Relaxed point defects in SrLaCuO4 (I4mm)

Each is one defect in a periodic cell, named by the atoms that it adds and removes. Nearby atoms may have rearranged, and its site needn't be the most stable one. Unless it was free, the lattice is the bulk crystal's, which may come from another functional.

One O vacancy (Cu12La12O47Sr12), relaxed in r2SCAN:
83
Lattice="7.6798 -7.6798 0 9.6017 1.9219 6.223 -26.8833 3.836 0" pbc="T T T"
Cu -11.508 -3.832 0.044
Cu -3.855 -0.011 0.044
Cu -15.467 -3.847 0.078
Cu -7.674 -3.848 0.067
Cu -3.844 -3.831 0.071
Cu 0.016 -3.83 0.071
Cu 3.83 -3.843 0.074
Cu -19.193 0 0.074
Cu -15.379 -0.013 0.071
Cu -11.519 -0.012 0.071
Cu -7.689 0.005 0.067
Cu 0.104 0.004 0.078
Sr 5.771 -5.779 1.75
Sr -13.457 -1.951 1.746
Sr -1.906 -1.892 1.746
Sr -21.134 1.936 1.75
Sr 1.928 -5.773 1.759
Sr 1.926 -1.999 1.811
Sr -9.592 -1.919 1.78
Sr -5.771 -1.924 1.78
Sr -17.289 -1.844 1.811
Sr -17.291 1.93 1.759
Sr -13.436 1.898 1.76
Sr -9.606 1.939 1.759
O -7.669 -3.876 2.129
O -7.694 0.033 2.129
O 0.128 0.011 2.087
O 3.713 -0.011 2.087
O -3.855 -3.813 2.18
O 0.015 -3.845 2.154
O 3.837 -3.846 2.16
O 7.683 -3.833 2.16
O -15.378 0.002 2.154
O -11.508 -0.03 2.18
O -3.838 -0.027 2.184
O -19.205 3.864 2.184
O 13.355 -5.78 4.181
O -1.835 -1.899 4.181
O 1.916 -1.92 4.23
O 5.771 -1.904 4.207
O 9.592 -1.894 4.215
O -13.416 1.914 4.216
O -9.627 1.923 4.216
O -5.752 1.895 4.215
O -1.931 1.905 4.207
O 1.925 1.921 4.23
O -9.342 -1.921 4.299
O -6.02 -1.921 4.299
La 3.848 -3.857 4.523
La 11.523 -3.866 4.519
La -0.002 -3.813 4.519
La 7.672 -3.822 4.523
La -11.518 0.01 4.536
La -3.841 0.005 4.534
La 0.017 -0.002 4.509
La 3.823 0.003 4.509
La 7.682 -0.004 4.534
La -7.683 0.065 4.453
La -15.36 3.772 4.453
La -11.525 3.827 4.536
O -3.792 -1.916 6.119
O 7.633 1.917 6.119
O 13.452 -3.853 6.191
O 5.76 -3.84 6.202
O 9.581 -3.836 6.181
O 11.526 -1.968 6.191
O 0.01 -1.912 6.214
O 3.848 -1.918 6.189
O 7.691 -1.88 6.208
O -9.503 -0.033 6.202
O -5.882 -0.043 6.211
O -1.903 0 6.192
O 1.92 0 6.208
O 5.744 0.001 6.192
O 9.723 0.043 6.211
O -11.521 1.918 6.213
O -3.85 1.881 6.208
O -0.007 1.918 6.189
O 3.83 1.913 6.214
O -7.686 1.969 6.191
O -5.74 3.837 6.181
O -13.54 3.87 6.202
O -9.612 3.854 6.191
